Relaxed structures: InAs/In0.8125Ga0.1875As on GaSb(001)

Each layer is strained to the substrate's lattice, and an alloy is one quasirandom cell.

A superlattice of the two layers (As48Ga5In43), relaxed in r2SCAN:
96
Lattice="8.6394 0 0 0 8.6394 0 0 0 35.8535" pbc="T T T"
In 8.615 8.612 0.73
In 4.343 4.346 0.784
In 8.613 4.343 0.773
In 4.343 8.613 0.781
As 2.155 4.343 2.266
As 6.482 4.323 2.319
As 2.146 8.615 2.25
As 6.493 8.634 2.303
In 2.156 2.156 3.761
In 6.484 2.155 3.816
In 2.155 6.483 3.808
In 6.484 6.483 3.826
As 0.014 2.159 5.314
As 4.306 2.158 5.307
As 0.005 6.48 5.334
As 4.314 6.481 5.326
In 0.006 0.005 6.84
In 4.316 0.004 6.837
In 0.005 4.315 6.84
In 4.316 4.315 6.836
As 6.48 0.002 8.35
As 2.161 0 8.357
As 2.16 4.319 8.361
As 6.481 4.318 8.354
In 2.158 2.157 9.873
In 6.483 2.157 9.871
In 2.159 6.483 9.876
In 6.483 6.483 9.873
As 0.001 2.148 11.394
As 4.32 2.158 11.38
As 0.003 6.491 11.401
As 4.319 6.482 11.389
In 0.006 0.005 12.942
In 4.317 0.006 12.902
In 0.005 4.315 12.895
In 4.316 4.315 12.895
As 6.46 0.006 14.437
As 2.16 4.305 14.416
As 6.481 4.314 14.397
As 2.183 0.015 14.455
In 6.46 2.179 15.941
In 2.182 6.462 15.929
In 6.46 6.462 15.92
In 2.183 2.178 15.987
As 8.636 6.494 17.397
As 8.618 2.146 17.452
As 4.346 2.263 17.53
As 4.325 6.38 17.476
Ga 4.342 4.348 18.912
In 8.615 4.344 18.903
In 4.342 8.617 18.913
In 8.61 8.615 18.96
As 2.258 4.325 20.269
As 2.179 0 20.4
As 6.382 4.419 20.365
As 6.451 8.536 20.496
In 2.204 2.204 21.837
In 6.44 2.197 21.843
In 2.197 6.44 21.841
Ga 6.437 6.439 21.85
As 8.541 6.463 23.203
As 0.003 2.165 23.283
As 4.413 6.38 23.323
As 4.321 2.258 23.404
Ga 4.34 4.335 24.762
In 8.623 4.334 24.758
In 4.337 8.62 24.775
In 8.619 8.616 24.764
As 2.262 4.333 26.148
As 6.379 4.318 26.178
As 6.469 0.002 26.302
As 2.168 8.633 26.27
In 2.205 2.205 27.744
In 2.204 6.44 27.735
In 6.436 6.437 27.744
In 6.44 2.203 27.752
As 8.633 2.18 29.212
As 0.002 6.457 29.179
As 4.333 2.263 29.345
As 4.318 6.38 29.315
Ga 4.334 4.341 30.739
In 8.621 4.337 30.725
In 4.336 8.624 30.736
In 8.616 8.62 30.686
As 2.256 4.322 32.105
As 2.144 0.003 32.179
As 6.382 4.412 32.184
As 6.488 8.541 32.26
In 2.178 2.182 33.648
In 6.461 2.177 33.645
In 2.173 6.461 33.645
Ga 6.455 6.458 33.634
As 8.531 6.454 35.033
As 8.637 2.179 35.129
As 4.419 6.48 35.073
As 4.321 2.159 35.171
